Relaxed structures: P-3m1 Ba3MgNb2O9(01-11) on P-3m1 MgAl2C2(0001)

1 cell of Ba3MgNb2O9(01-11) on 5 of MgAl2C2(0001), with [2-1-10] along [1-100]; the film is strained by +1.2% and −2.8% in the plane and +0.8% along its normal. The learned potential PET-MAD placed the film on the substrate, for up to three pairs of terminations. DFT then relaxed up to 6 Å on each side of the interface, with the rest of the substrate held and the rest of the film rigid, and the same atoms of each slab alone.

The interface (40 Al, 15 Ba, 40 C, 25 Mg, 10 Nb and 45 O atoms), relaxed in r2SCAN+rVV10:
175
Lattice="0 5.8304 0 -8.4155 -2.9152 0 0 0 56" pbc="T T F"
Al -6.733 -1.94 6.954
Al -5.05 0.975 6.954
Al -1.684 0.975 6.954
Al -3.367 3.89 6.954
Al -0.001 3.89 6.954
C -5.05 -0.969 7.386
C -6.733 1.946 7.386
C -3.367 1.946 7.386
C 0 1.946 7.386
C -1.683 4.861 7.386
Mg -8.415 -2.911 8.971
Mg -6.731 0.004 8.971
Mg -3.365 0.004 8.971
Mg -5.048 2.919 8.971
Mg -1.682 2.919 8.971
C -6.732 -1.942 10.527
C -5.049 0.973 10.527
C -1.682 0.973 10.527
C -3.365 3.888 10.527
C 0.001 3.888 10.527
Al -5.05 -0.971 10.988
Al -6.733 1.945 10.988
Al -3.367 1.944 10.988
Al -0.001 1.944 10.988
Al -1.684 4.86 10.988
Al -6.732 -1.944 12.72
Al -5.049 0.972 12.72
Al -1.683 0.972 12.72
Al -3.366 3.887 12.72
Al 0 3.887 12.72
C -5.049 -0.972 13.185
C -6.732 1.944 13.185
C -3.366 1.944 13.185
C 0 1.944 13.185
C -1.683 4.859 13.185
Mg -6.732 0 14.738
Mg -3.366 0 14.738
Mg 0 0 14.738
Mg -5.049 2.915 14.738
Mg -1.683 2.915 14.738
C -6.732 -1.944 16.292
C -5.049 0.972 16.292
C -1.683 0.972 16.292
C -3.366 3.887 16.292
C 0 3.887 16.292
Al -5.049 -0.972 16.756
Al -6.732 1.944 16.756
Al -3.366 1.944 16.756
Al 0 1.944 16.756
Al -1.683 4.859 16.756
Al -6.732 -1.944 18.48
Al -5.049 0.972 18.48
Al -1.683 0.972 18.48
Al -3.366 3.887 18.48
Al 0 3.887 18.48
C -5.049 -0.972 18.945
C -6.732 1.944 18.945
C -3.366 1.944 18.945
C 0 1.944 18.945
C -1.683 4.859 18.945
Mg -6.732 0 20.498
Mg -3.366 0 20.498
Mg 0 0 20.498
Mg -5.049 2.915 20.498
Mg -1.683 2.915 20.498
C -6.732 -1.944 22.052
C -5.049 0.972 22.052
C -1.683 0.972 22.052
C -3.366 3.887 22.052
C 0 3.887 22.052
Al -5.049 -0.972 22.516
Al -6.732 1.944 22.516
Al -3.366 1.944 22.516
Al 0 1.944 22.516
Al -1.683 4.859 22.516
Al -6.727 -1.937 24.232
Al -8.409 0.972 24.247
Al -5.045 0.968 24.24
Al -1.69 0.96 24.26
Al -3.376 3.9 24.266
C -8.406 -0.981 24.672
C -6.715 1.955 24.699
C -3.381 1.957 24.719
C -1.689 4.846 24.686
C -5.057 -0.971 24.769
Mg -8.384 -2.904 26.235
Mg -1.625 2.91 26.206
Mg -6.749 0.028 26.27
Mg -3.383 0.121 26.348
Mg -5.116 2.817 26.283
C -8.377 1.005 27.552
C -1.726 1.051 27.596
C -5.013 0.92 27.943
C -6.894 -2.011 28.135
Al -0.231 2.131 28.298
Al -1.376 5.095 28.319
Al -6.761 1.761 28.443
C -3.233 3.95 28.421
Al -3.299 1.84 28.531
Al -5.157 -0.991 28.607
O -0.403 2.14 30.152
O -0.978 5.066 30.158
Nb -7.373 -2.07 30.312
O -6.587 1.926 30.304
O -5.901 -0.885 30.439
O -3.343 2.029 30.422
Nb -2.53 3.869 30.367
Mg -4.904 0.849 30.704
O -3.571 -0.665 31.074
O -7.62 -2.18 32.281
Ba -7.789 0.799 32.431
Ba -1.979 0.83 32.487
O -2.095 3.545 32.573
O -5.009 0.954 32.685
Ba -4.946 3.709 32.769
O -0.719 5.108 34.536
Mg -7.712 -2.132 34.642
O -3.503 -0.658 34.572
O -6.279 -0.625 34.618
Nb -4.99 0.811 34.594
O -0.712 2.274 34.609
Nb -2.009 3.691 34.633
O -6.294 2.214 34.718
O -3.509 2.241 34.661
O -2.104 3.705 36.59
O -7.697 -2.127 36.749
Ba -7.71 0.788 36.681
O -4.902 0.789 36.67
Ba -2.093 0.79 36.658
Ba -4.901 3.704 36.67
Nb -7.778 -2.126 38.676
O -6.297 -0.671 38.726
O -3.537 -0.633 38.707
O -6.303 2.243 38.724
O -3.525 2.197 38.708
O -0.646 2.211 38.741
Mg -2.092 3.704 38.725
O -0.661 5.212 38.743
Nb -4.822 0.788 38.773
O -4.901 0.79 40.701
O -7.699 -2.127 40.781
Ba -7.698 0.789 40.78
Ba -2.091 0.788 40.792
Ba -4.89 3.705 40.769
O -2.079 3.703 40.86
O -6.322 -0.718 42.819
Mg -4.889 0.789 42.836
O -0.685 2.243 42.835
O -6.334 2.282 42.818
Nb -2.16 3.705 42.787
O -0.679 5.159 42.837
Nb -7.619 -2.128 42.884
O -3.444 -0.704 42.852
O -3.458 2.297 42.854
O -7.705 -2.128 44.805
Ba -7.67 0.791 44.869
Ba -2.092 0.791 44.867
Ba -4.896 3.707 44.89
O -2.076 3.7 44.885
O -4.864 0.786 44.978
O -0.72 2.292 46.948
O -0.719 5.115 46.948
Mg -7.7 -2.125 46.984
O -3.478 -0.688 46.951
O -6.258 -0.628 46.967
Nb -4.937 0.791 46.951
O -6.258 2.204 46.968
O -3.474 2.255 46.956
Nb -2.032 3.706 47.007
Ba -7.663 0.795 48.914
O -4.855 0.78 48.937
Ba -1.921 0.794 48.91
Ba -5.067 3.711 48.908
O -2.078 3.702 48.938
O -7.706 -2.134 49.098

The strained slab of P-3m1 Ba3MgNb2O9(01-11) alone (15 Ba, 5 Mg, 10 Nb and 45 O atoms), relaxed in r2SCAN+rVV10:
75
Lattice="0 5.8304 0 -8.4155 -2.9152 0 0 0 32" pbc="T T F"
O -6.39 -0.73 6.728
O -3.463 -0.735 6.731
Mg -4.923 0.794 6.741
O -6.391 2.317 6.728
O -3.463 2.323 6.731
O -0.727 2.259 6.691
O -0.727 5.158 6.69
Nb -7.669 -2.121 6.835
Nb -2.184 3.709 6.824
Ba -7.696 0.794 8.648
O -7.755 -2.121 8.702
Ba -2.139 0.794 8.678
Ba -4.945 3.71 8.701
O -2.11 3.709 8.732
O -4.906 0.793 8.842
Mg -7.727 -2.121 10.826
O -3.508 -0.672 10.811
O -6.284 -0.618 10.841
Nb -5 0.794 10.763
O -6.284 2.206 10.84
O -3.508 2.26 10.812
O -0.751 2.301 10.793
O -0.75 5.117 10.792
Nb -2.038 3.71 10.9
O -2.113 3.711 12.793
Ba -7.718 0.794 12.884
O -4.91 0.794 12.873
Ba -2.102 0.795 12.861
Ba -4.91 3.709 12.873
O -7.706 -2.122 12.952
Nb -7.787 -2.12 14.879
O -6.306 -0.666 14.929
O -3.546 -0.628 14.91
O -6.312 2.248 14.927
O -3.533 2.203 14.911
O -0.655 2.217 14.944
Mg -2.1 3.71 14.928
O -0.669 5.218 14.946
Nb -4.83 0.793 14.976
O -4.91 0.795 16.904
O -7.707 -2.121 16.984
Ba -7.707 0.794 16.983
Ba -2.1 0.794 16.995
Ba -4.899 3.71 16.971
O -2.088 3.709 17.063
O -6.331 -0.713 19.022
Mg -4.898 0.794 19.039
O -0.694 2.248 19.038
O -6.343 2.288 19.021
Nb -2.168 3.71 18.99
O -0.688 5.164 19.04
Nb -7.628 -2.122 19.087
O -3.452 -0.699 19.055
O -3.467 2.302 19.057
O -7.714 -2.123 21.008
Ba -7.678 0.796 21.073
Ba -2.101 0.796 21.07
Ba -4.904 3.712 21.093
O -2.085 3.706 21.088
O -4.873 0.792 21.181
Mg -7.709 -2.12 23.187
O -3.486 -0.683 23.154
O -6.266 -0.623 23.17
Nb -4.946 0.796 23.154
O -6.267 2.209 23.171
O -3.483 2.26 23.159
O -0.728 2.297 23.151
Nb -2.041 3.711 23.21
O -0.727 5.12 23.151
Ba -7.671 0.8 25.117
O -4.864 0.785 25.14
Ba -1.929 0.799 25.113
Ba -5.076 3.716 25.111
O -2.087 3.707 25.142
O -7.715 -2.128 25.301

The interface (40 Al, 15 Ba, 40 C, 25 Mg, 10 Nb and 45 O atoms), relaxed in r2SCAN+rVV10:
175
Lattice="0 5.8304 0 -8.4155 -2.9152 0 0 0 56" pbc="T T F"
Al -6.733 -1.94 6.824
Al -5.05 0.975 6.824
Al -1.684 0.975 6.824
Al -3.367 3.89 6.824
Al -0.001 3.89 6.824
C -5.05 -0.969 7.256
C -6.733 1.946 7.256
C -3.367 1.946 7.256
C 0 1.946 7.256
C -1.683 4.861 7.256
Mg -8.415 -2.911 8.841
Mg -6.731 0.004 8.841
Mg -3.365 0.004 8.841
Mg -5.048 2.919 8.841
Mg -1.682 2.919 8.841
C -6.732 -1.942 10.397
C -5.049 0.973 10.397
C -1.682 0.973 10.397
C -3.365 3.888 10.397
C 0.001 3.888 10.397
Al -5.05 -0.971 10.858
Al -6.733 1.945 10.858
Al -3.367 1.944 10.858
Al -0.001 1.944 10.858
Al -1.684 4.86 10.858
Al -6.732 -1.944 12.59
Al -5.049 0.972 12.59
Al -1.683 0.972 12.59
Al -3.366 3.887 12.59
Al 0 3.887 12.59
C -5.049 -0.972 13.055
C -6.732 1.944 13.055
C -3.366 1.944 13.055
C 0 1.944 13.055
C -1.683 4.859 13.055
Mg -6.732 0 14.608
Mg -3.366 0 14.608
Mg 0 0 14.608
Mg -5.049 2.915 14.608
Mg -1.683 2.915 14.608
C -6.732 -1.944 16.162
C -5.049 0.972 16.162
C -1.683 0.972 16.162
C -3.366 3.887 16.162
C 0 3.887 16.162
Al -5.049 -0.972 16.626
Al -6.732 1.944 16.626
Al -3.366 1.944 16.626
Al 0 1.944 16.626
Al -1.683 4.859 16.626
Al -6.732 -1.944 18.35
Al -5.049 0.972 18.35
Al -1.683 0.972 18.35
Al -3.366 3.887 18.35
Al 0 3.887 18.35
C -5.049 -0.972 18.815
C -6.732 1.944 18.815
C -3.366 1.944 18.815
C 0 1.944 18.815
C -1.683 4.859 18.815
Mg -6.732 0 20.369
Mg -3.366 0 20.369
Mg 0 0 20.369
Mg -5.049 2.915 20.369
Mg -1.683 2.915 20.369
C -6.732 -1.944 21.922
C -5.049 0.972 21.922
C -1.683 0.972 21.922
C -3.366 3.887 21.922
C 0 3.887 21.922
Al -5.049 -0.972 22.387
Al -6.732 1.944 22.387
Al -3.366 1.944 22.387
Al 0 1.944 22.387
Al -1.683 4.859 22.387
Al -6.747 -1.896 24.142
Al -8.403 1.022 24.136
Al -5.081 0.95 24.119
Al -1.65 0.957 24.125
Al -3.365 3.839 24.088
C -5.03 -0.992 24.547
C -3.366 1.904 24.564
C -6.73 1.979 24.62
C -0.003 1.984 24.625
C -1.702 4.844 24.551
Mg -3.367 -0.074 25.925
Mg -5.144 2.885 26.055
Mg -1.571 2.919 26.076
Mg -8.251 -2.725 26.426
Mg -6.902 0.198 26.401
C -3.366 3.89 27.479
C -5.051 1.019 27.65
C -1.661 1.025 27.737
Al -3.36 1.946 27.748
Al -4.987 -0.927 27.914
C -6.75 -1.812 27.992
C -8.402 1.097 28.01
Al -1.758 4.903 27.977
Al -6.534 2.068 28.601
Al -0.145 2.071 28.595
O -6.208 2.041 30.445
O -0.438 2.055 30.605
Ba -6.133 -0.842 30.806
Ba -3.389 2.047 30.785
Ba -0.447 4.989 30.834
O -3.269 -0.814 30.86
O -7.541 -2.251 32.747
Nb -3.387 -0.845 32.725
O -7.552 0.578 32.747
Mg -6.122 2.07 32.721
O -4.677 0.587 32.798
O -1.905 0.639 32.776
Nb -0.442 2.072 32.777
O -1.905 3.517 32.757
O -4.684 3.562 32.775
O -0.492 2.076 34.711
Ba -6.125 -0.842 34.842
O -3.293 -0.847 34.839
Ba -3.298 2.071 34.834
Ba -0.484 4.988 34.813
O -6.101 2.075 34.907
Nb -6.173 2.074 36.829
O -7.457 -2.335 36.894
Nb -3.217 -0.844 36.926
O -4.699 0.612 36.877
O -1.92 0.566 36.861
O -7.471 0.666 36.896
Mg -0.487 2.073 36.878
O -4.693 3.528 36.879
O -1.932 3.566 36.86
Ba -6.093 -0.843 38.933
O -3.297 -0.841 38.854
O -6.094 2.073 38.933
Ba -3.286 2.074 38.921
Ba -0.487 4.988 38.945
O -0.474 2.072 39.013
Nb -0.555 2.074 40.94
O -7.496 -2.303 40.988
Mg -3.284 -0.842 40.988
O -7.49 0.613 40.99
O -4.729 0.651 40.971
O -1.853 0.666 41.007
Nb -6.014 2.072 41.037
O -4.717 3.481 40.971
O -1.839 3.495 41.005
Ba -6.083 -0.841 43.032
O -6.094 2.074 42.964
O -0.476 2.073 43.044
Ba -0.475 4.988 43.044
O -3.272 -0.843 43.123
Ba -3.284 2.073 43.055
Nb -3.348 -0.841 45.019
O -7.52 -2.256 45.072
O -7.519 0.57 45.075
O -4.636 0.566 45.115
O -1.876 0.602 45.103
Mg -6.077 2.075 45.096
O -1.879 3.531 45.1
O -4.634 3.578 45.117
Nb -0.387 2.075 45.16
O -0.478 2.069 47.078
O -3.272 -0.843 47.178
O -6.053 2.073 47.209
Ba -3.252 2.074 47.239
Ba -0.44 4.991 47.217
Ba -6.101 -0.842 47.266
Nb -3.198 -0.843 49.092
Nb -6.136 2.073 49.084
O -7.411 -2.366 49.191
O -1.923 0.544 49.19
O -4.66 0.604 49.211
O -7.411 0.679 49.191
Mg -0.464 2.074 49.184
O -4.658 3.537 49.217
O -1.923 3.599 49.184

The strained slab of P-3m1 Ba3MgNb2O9(01-11) alone (15 Ba, 5 Mg, 10 Nb and 45 O atoms), relaxed in r2SCAN+rVV10:
75
Lattice="0 5.8304 0 -8.4155 -2.9152 0 0 0 32" pbc="T T F"
O -6.092 2.039 6.697
Ba -6.126 -0.814 6.886
O -3.301 -0.84 6.862
Ba -3.445 2.078 6.897
O -0.534 2.074 6.865
Ba -0.319 4.995 6.895
O -7.536 -2.258 8.829
Nb -3.35 -0.841 8.793
O -7.538 0.576 8.837
O -1.904 0.601 8.847
Mg -6.094 2.075 8.816
Nb -0.439 2.075 8.846
O -1.905 3.544 8.847
O -4.663 0.57 8.86
O -4.664 3.578 8.852
O -0.516 2.071 10.818
Ba -6.124 -0.842 10.928
O -3.302 -0.843 10.909
Ba -3.286 2.073 10.933
Ba -0.482 4.99 10.908
O -6.09 2.074 10.99
O -1.922 0.567 12.945
Nb -6.176 2.074 12.913
O -1.934 3.567 12.944
O -7.459 -2.335 12.978
Nb -3.219 -0.843 13.01
O -4.701 0.612 12.961
O -7.474 0.666 12.98
Mg -0.489 2.074 12.961
O -4.695 3.528 12.963
O -3.299 -0.841 14.938
Ba -6.095 -0.842 15.017
O -6.096 2.073 15.017
Ba -3.288 2.074 15.005
Ba -0.489 4.988 15.028
O -0.476 2.072 15.096
Nb -0.557 2.074 17.024
O -7.498 -2.303 17.072
Mg -3.286 -0.842 17.072
O -7.492 0.613 17.074
O -4.731 0.652 17.055
O -1.855 0.666 17.091
Nb -6.016 2.072 17.121
O -4.719 3.482 17.055
O -1.841 3.496 17.089
O -6.096 2.075 19.048
Ba -6.085 -0.841 19.116
Ba -3.286 2.073 19.139
O -0.478 2.073 19.128
Ba -0.477 4.988 19.128
O -3.274 -0.843 19.207
Nb -3.35 -0.84 21.102
O -7.522 -2.255 21.156
O -7.521 0.57 21.159
O -4.638 0.567 21.199
O -1.878 0.603 21.187
Mg -6.079 2.075 21.179
Nb -0.389 2.075 21.244
O -1.881 3.532 21.184
O -4.636 3.578 21.201
O -0.48 2.07 23.162
O -3.274 -0.843 23.261
O -6.055 2.073 23.293
Ba -3.254 2.074 23.323
Ba -0.442 4.992 23.301
Ba -6.104 -0.842 23.35
Nb -3.2 -0.842 25.175
Nb -6.138 2.074 25.167
O -7.413 -2.366 25.275
O -1.925 0.545 25.274
O -4.662 0.604 25.295
O -7.413 0.68 25.274
Mg -0.466 2.074 25.268
O -4.66 3.537 25.301
O -1.925 3.599 25.268
